Relaxed structures from a DFT study of an adlayer of CN on Ir(111)

They can include metastable forms and reference structures, such as a clean host or a free molecule. Learned potentials proposed many of the starting structures, and made any amorphous part.

A slab (CIr96N), relaxed in rev-vdW-DF2 with the first 64 atoms held:
98
Lattice="10.9144 0 0 -5.4572 9.4522 0 0 0 27.5" pbc="T T F"
Ir 1.364 0.788 6
Ir 4.093 0.788 6
Ir 6.822 0.788 6
Ir 9.55 0.788 6
Ir 0 3.151 6
Ir 2.729 3.151 6
Ir 5.457 3.151 6
Ir 8.186 3.151 6
Ir -1.364 5.514 6
Ir 1.364 5.514 6
Ir 4.093 5.514 6
Ir 6.822 5.514 6
Ir -2.729 7.877 6
Ir 0 7.877 6
Ir 2.729 7.877 6
Ir 5.457 7.877 6
Ir 0 0 8.228
Ir 2.729 0 8.228
Ir 5.457 0 8.228
Ir 8.186 0 8.228
Ir -1.364 2.363 8.228
Ir 1.364 2.363 8.228
Ir 4.093 2.363 8.228
Ir 6.822 2.363 8.228
Ir -2.729 4.726 8.228
Ir 0 4.726 8.228
Ir 2.729 4.726 8.228
Ir 5.457 4.726 8.228
Ir -4.093 7.089 8.228
Ir -1.364 7.089 8.228
Ir 1.364 7.089 8.228
Ir 4.093 7.089 8.228
Ir 0 1.575 10.456
Ir 2.729 1.575 10.456
Ir 5.457 1.575 10.456
Ir 8.186 1.575 10.456
Ir -1.364 3.938 10.456
Ir 1.364 3.938 10.456
Ir 4.093 3.938 10.456
Ir 6.822 3.938 10.456
Ir -2.729 6.301 10.456
Ir 0 6.301 10.456
Ir 2.729 6.301 10.456
Ir 5.457 6.301 10.456
Ir -4.093 8.665 10.456
Ir -1.364 8.665 10.456
Ir 1.364 8.665 10.456
Ir 4.093 8.665 10.456
Ir 1.364 0.788 12.684
Ir 4.093 0.788 12.684
Ir 6.822 0.788 12.684
Ir 9.55 0.788 12.684
Ir 0 3.151 12.684
Ir 2.729 3.151 12.684
Ir 5.457 3.151 12.684
Ir 8.186 3.151 12.684
Ir -1.364 5.514 12.684
Ir 1.364 5.514 12.684
Ir 4.093 5.514 12.684
Ir 6.822 5.514 12.684
Ir -2.729 7.877 12.684
Ir 0 7.877 12.684
Ir 2.729 7.877 12.684
Ir 5.457 7.877 12.684
Ir 2.733 0.003 14.909
Ir 5.456 -0.001 14.895
Ir 4.083 2.35 14.921
Ir -1.352 2.356 14.9
Ir 1.377 2.353 14.908
Ir 6.815 2.362 14.895
Ir 0.002 4.724 14.9
Ir 2.729 4.718 14.898
Ir 5.454 4.722 14.901
Ir 8.182 4.724 14.892
Ir -4.089 7.105 14.937
Ir -1.365 7.091 14.898
Ir 1.368 7.085 14.897
Ir 4.096 7.088 14.898
Ir -5.439 9.443 14.916
Ir 2.731 9.45 14.898
Ir -0.048 1.601 17.068
Ir 5.487 1.568 17.079
Ir 8.188 1.571 17.078
Ir -1.365 3.938 17.081
Ir 4.099 3.933 17.084
Ir 6.826 3.932 17.078
Ir 1.361 3.956 17.083
Ir -2.711 6.273 17.079
Ir 0.009 6.29 17.082
Ir 2.74 6.291 17.081
Ir 5.452 6.282 17.083
Ir -4.108 8.603 17.146
Ir -1.306 8.625 17.071
Ir 1.377 8.658 17.083
Ir 4.074 8.651 17.081
Ir 2.756 1.602 17.185
C 2.1 0.61 18.728
N -3.858 9.194 19.399

A slab (CIr96N), relaxed in rev-vdW-DF2 with the first 64 atoms held:
98
Lattice="10.9144 0 0 -5.4572 9.4522 0 0 0 27.5" pbc="T T F"
Ir 1.364 0.788 6
Ir 4.093 0.788 6
Ir 6.822 0.788 6
Ir 9.55 0.788 6
Ir 0 3.151 6
Ir 2.729 3.151 6
Ir 5.457 3.151 6
Ir 8.186 3.151 6
Ir -1.364 5.514 6
Ir 1.364 5.514 6
Ir 4.093 5.514 6
Ir 6.822 5.514 6
Ir -2.729 7.877 6
Ir 0 7.877 6
Ir 2.729 7.877 6
Ir 5.457 7.877 6
Ir 0 0 8.228
Ir 2.729 0 8.228
Ir 5.457 0 8.228
Ir 8.186 0 8.228
Ir -1.364 2.363 8.228
Ir 1.364 2.363 8.228
Ir 4.093 2.363 8.228
Ir 6.822 2.363 8.228
Ir -2.729 4.726 8.228
Ir 0 4.726 8.228
Ir 2.729 4.726 8.228
Ir 5.457 4.726 8.228
Ir -4.093 7.089 8.228
Ir -1.364 7.089 8.228
Ir 1.364 7.089 8.228
Ir 4.093 7.089 8.228
Ir 0 1.575 10.456
Ir 2.729 1.575 10.456
Ir 5.457 1.575 10.456
Ir 8.186 1.575 10.456
Ir -1.364 3.938 10.456
Ir 1.364 3.938 10.456
Ir 4.093 3.938 10.456
Ir 6.822 3.938 10.456
Ir -2.729 6.301 10.456
Ir 0 6.301 10.456
Ir 2.729 6.301 10.456
Ir 5.457 6.301 10.456
Ir -4.093 8.665 10.456
Ir -1.364 8.665 10.456
Ir 1.364 8.665 10.456
Ir 4.093 8.665 10.456
Ir 1.364 0.788 12.684
Ir 4.093 0.788 12.684
Ir 6.822 0.788 12.684
Ir 9.55 0.788 12.684
Ir 0 3.151 12.684
Ir 2.729 3.151 12.684
Ir 5.457 3.151 12.684
Ir 8.186 3.151 12.684
Ir -1.364 5.514 12.684
Ir 1.364 5.514 12.684
Ir 4.093 5.514 12.684
Ir 6.822 5.514 12.684
Ir -2.729 7.877 12.684
Ir 0 7.877 12.684
Ir 2.729 7.877 12.684
Ir 5.457 7.877 12.684
Ir 5.463 0.015 14.926
Ir 8.19 0.014 14.908
Ir 1.366 2.362 14.903
Ir 4.108 2.355 14.922
Ir 6.829 2.364 14.893
Ir 9.549 2.361 14.894
Ir 0 4.723 14.895
Ir 2.738 4.722 14.895
Ir 5.469 4.716 14.905
Ir 8.188 4.715 14.903
Ir -4.087 7.085 14.895
Ir -1.361 7.09 14.898
Ir 1.368 7.097 14.892
Ir 4.097 7.09 14.902
Ir -2.725 9.449 14.895
Ir -5.453 9.45 14.894
Ir 5.399 1.543 17.143
Ir 0.016 1.567 17.085
Ir 2.708 1.563 17.079
Ir 1.377 3.94 17.078
Ir -1.315 3.953 17.075
Ir 4.07 3.954 17.077
Ir 6.842 3.986 17.147
Ir -2.717 6.3 17.082
Ir 0.014 6.298 17.078
Ir 2.738 6.298 17.079
Ir 5.47 6.301 17.078
Ir -1.37 8.638 17.078
Ir 1.38 8.624 17.074
Ir -4.084 8.653 17.079
Ir 4.112 8.652 17.081
Ir 8.256 1.541 17.164
C 6.926 2.347 18.48
N 6.013 1.979 19.237

A slab (CIr96N), relaxed in rev-vdW-DF2 with the first 64 atoms held:
98
Lattice="10.9144 0 0 -5.4572 9.4522 0 0 0 27.5" pbc="T T F"
Ir 1.364 0.788 6
Ir 4.093 0.788 6
Ir 6.822 0.788 6
Ir 9.55 0.788 6
Ir 0 3.151 6
Ir 2.729 3.151 6
Ir 5.457 3.151 6
Ir 8.186 3.151 6
Ir -1.364 5.514 6
Ir 1.364 5.514 6
Ir 4.093 5.514 6
Ir 6.822 5.514 6
Ir -2.729 7.877 6
Ir 0 7.877 6
Ir 2.729 7.877 6
Ir 5.457 7.877 6
Ir 0 0 8.228
Ir 2.729 0 8.228
Ir 5.457 0 8.228
Ir 8.186 0 8.228
Ir -1.364 2.363 8.228
Ir 1.364 2.363 8.228
Ir 4.093 2.363 8.228
Ir 6.822 2.363 8.228
Ir -2.729 4.726 8.228
Ir 0 4.726 8.228
Ir 2.729 4.726 8.228
Ir 5.457 4.726 8.228
Ir -4.093 7.089 8.228
Ir -1.364 7.089 8.228
Ir 1.364 7.089 8.228
Ir 4.093 7.089 8.228
Ir 0 1.575 10.456
Ir 2.729 1.575 10.456
Ir 5.457 1.575 10.456
Ir 8.186 1.575 10.456
Ir -1.364 3.938 10.456
Ir 1.364 3.938 10.456
Ir 4.093 3.938 10.456
Ir 6.822 3.938 10.456
Ir -2.729 6.301 10.456
Ir 0 6.301 10.456
Ir 2.729 6.301 10.456
Ir 5.457 6.301 10.456
Ir -4.093 8.665 10.456
Ir -1.364 8.665 10.456
Ir 1.364 8.665 10.456
Ir 4.093 8.665 10.456
Ir 1.364 0.788 12.684
Ir 4.093 0.788 12.684
Ir 6.822 0.788 12.684
Ir 9.55 0.788 12.684
Ir 0 3.151 12.684
Ir 2.729 3.151 12.684
Ir 5.457 3.151 12.684
Ir 8.186 3.151 12.684
Ir -1.364 5.514 12.684
Ir 1.364 5.514 12.684
Ir 4.093 5.514 12.684
Ir 6.822 5.514 12.684
Ir -2.729 7.877 12.684
Ir 0 7.877 12.684
Ir 2.729 7.877 12.684
Ir 5.457 7.877 12.684
Ir 0.005 0.002 14.89
Ir 2.73 0 14.894
Ir 5.461 0.003 14.892
Ir 8.19 0.001 14.895
Ir -1.356 2.369 14.897
Ir 1.371 2.377 14.913
Ir 4.095 2.367 14.897
Ir 6.826 2.365 14.895
Ir -2.721 4.728 14.9
Ir 0.013 4.725 14.91
Ir 2.726 4.723 14.908
Ir 5.458 4.726 14.903
Ir -4.088 7.091 14.896
Ir -1.337 7.076 14.937
Ir 1.368 7.082 14.897
Ir 4.075 7.072 14.937
Ir 0.006 1.561 17.075
Ir 2.748 1.553 17.076
Ir 5.467 1.58 17.081
Ir 8.205 1.579 17.08
Ir -1.391 3.923 17.082
Ir 4.149 3.921 17.083
Ir 6.837 3.94 17.083
Ir -2.731 6.301 17.084
Ir 5.484 6.301 17.084
Ir 2.777 6.368 17.136
Ir -4.087 8.665 17.077
Ir -1.363 8.684 17.079
Ir 1.374 8.723 17.067
Ir 4.114 8.677 17.079
Ir 1.389 3.835 17.165
Ir -0.034 6.376 17.15
C 1.362 5.19 18.532
N 1.328 6.298 19.07

A slab (CIr96N), relaxed in rev-vdW-DF2 with the first 64 atoms held:
98
Lattice="10.9144 0 0 -5.4572 9.4522 0 0 0 27.5" pbc="T T F"
Ir 1.364 0.788 6
Ir 4.093 0.788 6
Ir 6.822 0.788 6
Ir 9.55 0.788 6
Ir 0 3.151 6
Ir 2.729 3.151 6
Ir 5.457 3.151 6
Ir 8.186 3.151 6
Ir -1.364 5.514 6
Ir 1.364 5.514 6
Ir 4.093 5.514 6
Ir 6.822 5.514 6
Ir -2.729 7.877 6
Ir 0 7.877 6
Ir 2.729 7.877 6
Ir 5.457 7.877 6
Ir 0 0 8.228
Ir 2.729 0 8.228
Ir 5.457 0 8.228
Ir 8.186 0 8.228
Ir -1.364 2.363 8.228
Ir 1.364 2.363 8.228
Ir 4.093 2.363 8.228
Ir 6.822 2.363 8.228
Ir -2.729 4.726 8.228
Ir 0 4.726 8.228
Ir 2.729 4.726 8.228
Ir 5.457 4.726 8.228
Ir -4.093 7.089 8.228
Ir -1.364 7.089 8.228
Ir 1.364 7.089 8.228
Ir 4.093 7.089 8.228
Ir 0 1.575 10.456
Ir 2.729 1.575 10.456
Ir 5.457 1.575 10.456
Ir 8.186 1.575 10.456
Ir -1.364 3.938 10.456
Ir 1.364 3.938 10.456
Ir 4.093 3.938 10.456
Ir 6.822 3.938 10.456
Ir -2.729 6.301 10.456
Ir 0 6.301 10.456
Ir 2.729 6.301 10.456
Ir 5.457 6.301 10.456
Ir -4.093 8.665 10.456
Ir -1.364 8.665 10.456
Ir 1.364 8.665 10.456
Ir 4.093 8.665 10.456
Ir 1.364 0.788 12.684
Ir 4.093 0.788 12.684
Ir 6.822 0.788 12.684
Ir 9.55 0.788 12.684
Ir 0 3.151 12.684
Ir 2.729 3.151 12.684
Ir 5.457 3.151 12.684
Ir 8.186 3.151 12.684
Ir -1.364 5.514 12.684
Ir 1.364 5.514 12.684
Ir 4.093 5.514 12.684
Ir 6.822 5.514 12.684
Ir -2.729 7.877 12.684
Ir 0 7.877 12.684
Ir 2.729 7.877 12.684
Ir 5.457 7.877 12.684
Ir -1.36 2.361 14.897
Ir 1.369 2.37 14.897
Ir 4.096 2.361 14.902
Ir 6.825 2.36 14.897
Ir -2.724 4.721 14.896
Ir 0.008 4.737 14.919
Ir 2.732 4.735 14.908
Ir 5.457 4.722 14.897
Ir -1.345 7.077 14.936
Ir 1.372 7.084 14.908
Ir 4.082 7.075 14.917
Ir 6.821 7.082 14.906
Ir -2.728 9.443 14.893
Ir 0.004 9.444 14.895
Ir 2.731 9.442 14.896
Ir 5.456 9.44 14.893
Ir 0.011 1.56 17.079
Ir 2.739 1.557 17.08
Ir 5.468 1.567 17.079
Ir 8.199 1.57 17.081
Ir -1.371 3.909 17.078
Ir 1.376 3.869 17.066
Ir 4.12 3.907 17.084
Ir 6.831 3.928 17.083
Ir -2.739 6.286 17.081
Ir 5.471 6.292 17.084
Ir -4.088 8.659 17.08
Ir -1.369 8.674 17.08
Ir 1.368 8.71 17.07
Ir 4.11 8.67 17.075
Ir -0.056 6.303 17.154
Ir 2.784 6.289 17.188
C 1.588 6.213 18.723
N 0.586 6.202 19.394

A slab (CIr96N), relaxed in rev-vdW-DF2 with the first 64 atoms held:
98
Lattice="10.9144 0 0 -5.4572 9.4522 0 0 0 27.5" pbc="T T F"
Ir 1.364 0.788 6
Ir 4.093 0.788 6
Ir 6.822 0.788 6
Ir 9.55 0.788 6
Ir 0 3.151 6
Ir 2.729 3.151 6
Ir 5.457 3.151 6
Ir 8.186 3.151 6
Ir -1.364 5.514 6
Ir 1.364 5.514 6
Ir 4.093 5.514 6
Ir 6.822 5.514 6
Ir -2.729 7.877 6
Ir 0 7.877 6
Ir 2.729 7.877 6
Ir 5.457 7.877 6
Ir 0 0 8.228
Ir 2.729 0 8.228
Ir 5.457 0 8.228
Ir 8.186 0 8.228
Ir -1.364 2.363 8.228
Ir 1.364 2.363 8.228
Ir 4.093 2.363 8.228
Ir 6.822 2.363 8.228
Ir -2.729 4.726 8.228
Ir 0 4.726 8.228
Ir 2.729 4.726 8.228
Ir 5.457 4.726 8.228
Ir -4.093 7.089 8.228
Ir -1.364 7.089 8.228
Ir 1.364 7.089 8.228
Ir 4.093 7.089 8.228
Ir 0 1.575 10.456
Ir 2.729 1.575 10.456
Ir 5.457 1.575 10.456
Ir 8.186 1.575 10.456
Ir -1.364 3.938 10.456
Ir 1.364 3.938 10.456
Ir 4.093 3.938 10.456
Ir 6.822 3.938 10.456
Ir -2.729 6.301 10.456
Ir 0 6.301 10.456
Ir 2.729 6.301 10.456
Ir 5.457 6.301 10.456
Ir -4.093 8.665 10.456
Ir -1.364 8.665 10.456
Ir 1.364 8.665 10.456
Ir 4.093 8.665 10.456
Ir 1.364 0.788 12.684
Ir 4.093 0.788 12.684
Ir 6.822 0.788 12.684
Ir 9.55 0.788 12.684
Ir 0 3.151 12.684
Ir 2.729 3.151 12.684
Ir 5.457 3.151 12.684
Ir 8.186 3.151 12.684
Ir -1.364 5.514 12.684
Ir 1.364 5.514 12.684
Ir 4.093 5.514 12.684
Ir 6.822 5.514 12.684
Ir -2.729 7.877 12.684
Ir 0 7.877 12.684
Ir 2.729 7.877 12.684
Ir 5.457 7.877 12.684
Ir 0.006 0.011 14.917
Ir 2.728 0.001 14.899
Ir 8.196 0 14.899
Ir -1.35 2.355 14.917
Ir 1.358 2.353 14.916
Ir 4.092 2.36 14.903
Ir 6.831 2.361 14.904
Ir -2.722 4.719 14.904
Ir 0.005 4.718 14.898
Ir 2.729 4.718 14.901
Ir 5.461 4.724 14.897
Ir -4.09 7.092 14.903
Ir -1.36 7.087 14.899
Ir 1.369 7.087 14.899
Ir 4.101 7.093 14.901
Ir 0.004 9.449 14.899
Ir 2.764 1.568 17.079
Ir 5.471 1.568 17.082
Ir 8.176 1.567 17.079
Ir 4.106 3.933 17.081
Ir 6.829 3.934 17.082
Ir -1.361 3.951 17.079
Ir 1.384 3.95 17.078
Ir -2.715 6.294 17.082
Ir 0.013 6.297 17.081
Ir 2.741 6.295 17.084
Ir 5.469 6.293 17.081
Ir -4.069 8.638 17.079
Ir 4.093 8.642 17.078
Ir -1.351 8.657 17.082
Ir 1.375 8.655 17.081
Ir 0.012 1.569 17.192
C 0.036 1.564 19.147
N 0.051 1.563 20.321

A slab (C2Ir96N2), relaxed in rev-vdW-DF2 with the first 64 atoms held:
100
Lattice="10.9144 0 0 -5.4572 9.4522 0 0 0 27.5" pbc="T T F"
Ir 1.364 0.788 6
Ir 4.093 0.788 6
Ir 6.822 0.788 6
Ir 9.55 0.788 6
Ir 0 3.151 6
Ir 2.729 3.151 6
Ir 5.457 3.151 6
Ir 8.186 3.151 6
Ir -1.364 5.514 6
Ir 1.364 5.514 6
Ir 4.093 5.514 6
Ir 6.822 5.514 6
Ir -2.729 7.877 6
Ir 0 7.877 6
Ir 2.729 7.877 6
Ir 5.457 7.877 6
Ir 0 0 8.228
Ir 2.729 0 8.228
Ir 5.457 0 8.228
Ir 8.186 0 8.228
Ir -1.364 2.363 8.228
Ir 1.364 2.363 8.228
Ir 4.093 2.363 8.228
Ir 6.822 2.363 8.228
Ir -2.729 4.726 8.228
Ir 0 4.726 8.228
Ir 2.729 4.726 8.228
Ir 5.457 4.726 8.228
Ir -4.093 7.089 8.228
Ir -1.364 7.089 8.228
Ir 1.364 7.089 8.228
Ir 4.093 7.089 8.228
Ir 0 1.575 10.456
Ir 2.729 1.575 10.456
Ir 5.457 1.575 10.456
Ir 8.186 1.575 10.456
Ir -1.364 3.938 10.456
Ir 1.364 3.938 10.456
Ir 4.093 3.938 10.456
Ir 6.822 3.938 10.456
Ir -2.729 6.301 10.456
Ir 0 6.301 10.456
Ir 2.729 6.301 10.456
Ir 5.457 6.301 10.456
Ir -4.093 8.665 10.456
Ir -1.364 8.665 10.456
Ir 1.364 8.665 10.456
Ir 4.093 8.665 10.456
Ir 1.364 0.788 12.684
Ir 4.093 0.788 12.684
Ir 6.822 0.788 12.684
Ir 9.55 0.788 12.684
Ir 0 3.151 12.684
Ir 2.729 3.151 12.684
Ir 5.457 3.151 12.684
Ir 8.186 3.151 12.684
Ir -1.364 5.514 12.684
Ir 1.364 5.514 12.684
Ir 4.093 5.514 12.684
Ir 6.822 5.514 12.684
Ir -2.729 7.877 12.684
Ir 0 7.877 12.684
Ir 2.729 7.877 12.684
Ir 5.457 7.877 12.684
Ir 2.737 0.007 14.889
Ir 5.459 0.003 14.906
Ir 6.814 2.35 14.905
Ir 1.381 2.375 14.911
Ir 4.111 2.364 14.928
Ir 9.547 2.353 14.891
Ir 0.028 4.715 14.923
Ir 2.742 4.72 14.906
Ir 5.453 4.708 14.911
Ir 8.185 4.717 14.902
Ir -1.358 7.085 14.889
Ir 1.373 7.102 14.929
Ir 4.098 7.079 14.892
Ir 6.821 7.075 14.887
Ir -5.454 9.449 14.892
Ir 2.72 9.442 14.909
Ir 0.001 1.548 17.07
Ir 2.719 1.506 17.061
Ir 8.246 1.593 17.065
Ir -1.363 3.929 17.077
Ir 1.313 3.937 17.146
Ir 6.845 3.946 17.081
Ir -2.721 6.287 17.077
Ir -0.012 6.295 17.073
Ir 2.752 6.327 17.067
Ir 5.481 6.303 17.075
Ir -4.084 8.646 17.074
Ir -1.399 8.617 17.064
Ir 1.405 8.602 17.146
Ir 4.135 8.652 17.077
Ir 5.462 1.571 17.183
Ir 4.144 3.932 17.181
C 6.119 0.595 18.734
C 2.955 3.874 18.724
N 1.957 3.857 19.399
N 1.163 9.181 19.406

A slab (C2Ir96N2), relaxed in rev-vdW-DF2 with the first 64 atoms held:
100
Lattice="10.9144 0 0 -5.4572 9.4522 0 0 0 27.5" pbc="T T F"
Ir 1.364 0.788 6
Ir 4.093 0.788 6
Ir 6.822 0.788 6
Ir 9.55 0.788 6
Ir 0 3.151 6
Ir 2.729 3.151 6
Ir 5.457 3.151 6
Ir 8.186 3.151 6
Ir -1.364 5.514 6
Ir 1.364 5.514 6
Ir 4.093 5.514 6
Ir 6.822 5.514 6
Ir -2.729 7.877 6
Ir 0 7.877 6
Ir 2.729 7.877 6
Ir 5.457 7.877 6
Ir 0 0 8.228
Ir 2.729 0 8.228
Ir 5.457 0 8.228
Ir 8.186 0 8.228
Ir -1.364 2.363 8.228
Ir 1.364 2.363 8.228
Ir 4.093 2.363 8.228
Ir 6.822 2.363 8.228
Ir -2.729 4.726 8.228
Ir 0 4.726 8.228
Ir 2.729 4.726 8.228
Ir 5.457 4.726 8.228
Ir -4.093 7.089 8.228
Ir -1.364 7.089 8.228
Ir 1.364 7.089 8.228
Ir 4.093 7.089 8.228
Ir 0 1.575 10.456
Ir 2.729 1.575 10.456
Ir 5.457 1.575 10.456
Ir 8.186 1.575 10.456
Ir -1.364 3.938 10.456
Ir 1.364 3.938 10.456
Ir 4.093 3.938 10.456
Ir 6.822 3.938 10.456
Ir -2.729 6.301 10.456
Ir 0 6.301 10.456
Ir 2.729 6.301 10.456
Ir 5.457 6.301 10.456
Ir -4.093 8.665 10.456
Ir -1.364 8.665 10.456
Ir 1.364 8.665 10.456
Ir 4.093 8.665 10.456
Ir 1.364 0.788 12.684
Ir 4.093 0.788 12.684
Ir 6.822 0.788 12.684
Ir 9.55 0.788 12.684
Ir 0 3.151 12.684
Ir 2.729 3.151 12.684
Ir 5.457 3.151 12.684
Ir 8.186 3.151 12.684
Ir -1.364 5.514 12.684
Ir 1.364 5.514 12.684
Ir 4.093 5.514 12.684
Ir 6.822 5.514 12.684
Ir -2.729 7.877 12.684
Ir 0 7.877 12.684
Ir 2.729 7.877 12.684
Ir 5.457 7.877 12.684
Ir 5.471 0.009 14.887
Ir 8.209 0.008 14.949
Ir 1.366 2.361 14.896
Ir 4.107 2.373 14.887
Ir 6.83 2.365 14.909
Ir 9.545 2.356 14.902
Ir -0.004 4.719 14.892
Ir 2.742 4.736 14.887
Ir 5.48 4.734 14.949
Ir 8.178 4.719 14.914
Ir -1.362 7.087 14.896
Ir 1.378 7.099 14.888
Ir 4.102 7.091 14.909
Ir 6.817 7.082 14.902
Ir -2.733 9.445 14.892
Ir 5.449 9.445 14.914
Ir 0.045 1.593 17.078
Ir 2.743 1.577 17.075
Ir 5.417 1.555 17.066
Ir 1.384 3.935 17.077
Ir 4.075 3.927 17.072
Ir -1.299 3.966 17.064
Ir 6.798 3.981 17.148
Ir -2.684 6.319 17.078
Ir 0.015 6.302 17.075
Ir 2.688 6.281 17.066
Ir -4.027 8.691 17.064
Ir -1.345 8.662 17.077
Ir 1.347 8.653 17.072
Ir 4.069 8.707 17.149
Ir 8.213 1.561 17.182
Ir 5.484 6.287 17.182
C 7.677 2.606 18.735
C 4.95 7.333 18.735
N 7.173 3.48 19.394
N 4.444 8.208 19.393

A slab (C2Ir96N2), relaxed in rev-vdW-DF2 with the first 64 atoms held:
100
Lattice="10.9144 0 0 -5.4572 9.4522 0 0 0 27.5" pbc="T T F"
Ir 1.364 0.788 6
Ir 4.093 0.788 6
Ir 6.822 0.788 6
Ir 9.55 0.788 6
Ir 0 3.151 6
Ir 2.729 3.151 6
Ir 5.457 3.151 6
Ir 8.186 3.151 6
Ir -1.364 5.514 6
Ir 1.364 5.514 6
Ir 4.093 5.514 6
Ir 6.822 5.514 6
Ir -2.729 7.877 6
Ir 0 7.877 6
Ir 2.729 7.877 6
Ir 5.457 7.877 6
Ir 0 0 8.228
Ir 2.729 0 8.228
Ir 5.457 0 8.228
Ir 8.186 0 8.228
Ir -1.364 2.363 8.228
Ir 1.364 2.363 8.228
Ir 4.093 2.363 8.228
Ir 6.822 2.363 8.228
Ir -2.729 4.726 8.228
Ir 0 4.726 8.228
Ir 2.729 4.726 8.228
Ir 5.457 4.726 8.228
Ir -4.093 7.089 8.228
Ir -1.364 7.089 8.228
Ir 1.364 7.089 8.228
Ir 4.093 7.089 8.228
Ir 0 1.575 10.456
Ir 2.729 1.575 10.456
Ir 5.457 1.575 10.456
Ir 8.186 1.575 10.456
Ir -1.364 3.938 10.456
Ir 1.364 3.938 10.456
Ir 4.093 3.938 10.456
Ir 6.822 3.938 10.456
Ir -2.729 6.301 10.456
Ir 0 6.301 10.456
Ir 2.729 6.301 10.456
Ir 5.457 6.301 10.456
Ir -4.093 8.665 10.456
Ir -1.364 8.665 10.456
Ir 1.364 8.665 10.456
Ir 4.093 8.665 10.456
Ir 1.364 0.788 12.684
Ir 4.093 0.788 12.684
Ir 6.822 0.788 12.684
Ir 9.55 0.788 12.684
Ir 0 3.151 12.684
Ir 2.729 3.151 12.684
Ir 5.457 3.151 12.684
Ir 8.186 3.151 12.684
Ir -1.364 5.514 12.684
Ir 1.364 5.514 12.684
Ir 4.093 5.514 12.684
Ir 6.822 5.514 12.684
Ir -2.729 7.877 12.684
Ir 0 7.877 12.684
Ir 2.729 7.877 12.684
Ir 5.457 7.877 12.684
Ir 2.735 0.002 14.902
Ir 5.464 0.006 14.895
Ir 8.186 0.003 14.889
Ir 4.095 2.348 14.927
Ir 9.548 2.348 14.906
Ir 1.374 2.352 14.905
Ir 6.816 2.356 14.887
Ir -0.006 4.719 14.89
Ir 2.733 4.715 14.89
Ir 5.464 4.716 14.92
Ir 8.167 4.715 14.913
Ir -4.09 7.107 14.93
Ir -1.367 7.09 14.893
Ir 1.367 7.09 14.889
Ir 4.094 7.09 14.899
Ir -5.44 9.444 14.907
Ir 5.448 1.532 17.134
Ir -0.035 1.597 17.065
Ir -1.335 3.951 17.071
Ir 1.357 3.956 17.077
Ir 4.059 3.954 17.076
Ir 6.812 4.002 17.135
Ir -2.701 6.297 17.072
Ir 0.006 6.288 17.076
Ir 2.731 6.289 17.075
Ir 5.437 6.313 17.077
Ir -4.103 8.609 17.14
Ir -1.309 8.621 17.069
Ir 1.377 8.616 17.072
Ir 4.078 8.65 17.082
Ir 8.238 1.537 17.16
Ir 2.744 1.6 17.176
C 6.898 2.29 18.492
C 2.101 0.617 18.733
N 6.716 3.246 19.255
N -3.854 9.2 19.402

A slab (C2Ir96N2), relaxed in rev-vdW-DF2 with the first 64 atoms held:
100
Lattice="10.9144 0 0 -5.4572 9.4522 0 0 0 27.5" pbc="T T F"
Ir 1.364 0.788 6
Ir 4.093 0.788 6
Ir 6.822 0.788 6
Ir 9.55 0.788 6
Ir 0 3.151 6
Ir 2.729 3.151 6
Ir 5.457 3.151 6
Ir 8.186 3.151 6
Ir -1.364 5.514 6
Ir 1.364 5.514 6
Ir 4.093 5.514 6
Ir 6.822 5.514 6
Ir -2.729 7.877 6
Ir 0 7.877 6
Ir 2.729 7.877 6
Ir 5.457 7.877 6
Ir 0 0 8.228
Ir 2.729 0 8.228
Ir 5.457 0 8.228
Ir 8.186 0 8.228
Ir -1.364 2.363 8.228
Ir 1.364 2.363 8.228
Ir 4.093 2.363 8.228
Ir 6.822 2.363 8.228
Ir -2.729 4.726 8.228
Ir 0 4.726 8.228
Ir 2.729 4.726 8.228
Ir 5.457 4.726 8.228
Ir -4.093 7.089 8.228
Ir -1.364 7.089 8.228
Ir 1.364 7.089 8.228
Ir 4.093 7.089 8.228
Ir 0 1.575 10.456
Ir 2.729 1.575 10.456
Ir 5.457 1.575 10.456
Ir 8.186 1.575 10.456
Ir -1.364 3.938 10.456
Ir 1.364 3.938 10.456
Ir 4.093 3.938 10.456
Ir 6.822 3.938 10.456
Ir -2.729 6.301 10.456
Ir 0 6.301 10.456
Ir 2.729 6.301 10.456
Ir 5.457 6.301 10.456
Ir -4.093 8.665 10.456
Ir -1.364 8.665 10.456
Ir 1.364 8.665 10.456
Ir 4.093 8.665 10.456
Ir 1.364 0.788 12.684
Ir 4.093 0.788 12.684
Ir 6.822 0.788 12.684
Ir 9.55 0.788 12.684
Ir 0 3.151 12.684
Ir 2.729 3.151 12.684
Ir 5.457 3.151 12.684
Ir 8.186 3.151 12.684
Ir -1.364 5.514 12.684
Ir 1.364 5.514 12.684
Ir 4.093 5.514 12.684
Ir 6.822 5.514 12.684
Ir -2.729 7.877 12.684
Ir 0 7.877 12.684
Ir 2.729 7.877 12.684
Ir 5.457 7.877 12.684
Ir 0.017 0 14.941
Ir 8.188 0.006 14.921
Ir 1.355 2.344 14.908
Ir 4.091 2.349 14.9
Ir 6.836 2.341 14.927
Ir 9.554 2.352 14.896
Ir -2.726 4.726 14.89
Ir 0 4.717 14.895
Ir 2.726 4.714 14.887
Ir 5.455 4.718 14.888
Ir -4.088 7.101 14.915
Ir -1.362 7.098 14.902
Ir 1.364 7.086 14.892
Ir 4.096 7.094 14.891
Ir -2.726 9.446 14.903
Ir -0.011 9.436 14.911
Ir 2.732 1.619 17.07
Ir 5.45 1.575 17.073
Ir 8.127 1.578 17.148
Ir 1.378 3.941 17.07
Ir 4.097 3.933 17.077
Ir 6.811 3.939 17.075
Ir -1.364 3.972 17.064
Ir -2.725 6.238 17.059
Ir 0.026 6.273 17.08
Ir 2.733 6.282 17.078
Ir 5.447 6.262 17.074
Ir -4.135 8.634 17.147
Ir 1.358 8.632 17.078
Ir 4.081 8.586 17.065
Ir 0.035 1.583 17.176
Ir -1.318 8.649 17.19
C 9.767 1.492 18.724
C -2.51 8.593 18.731
N 8.764 1.468 19.393
N -3.517 8.582 19.395
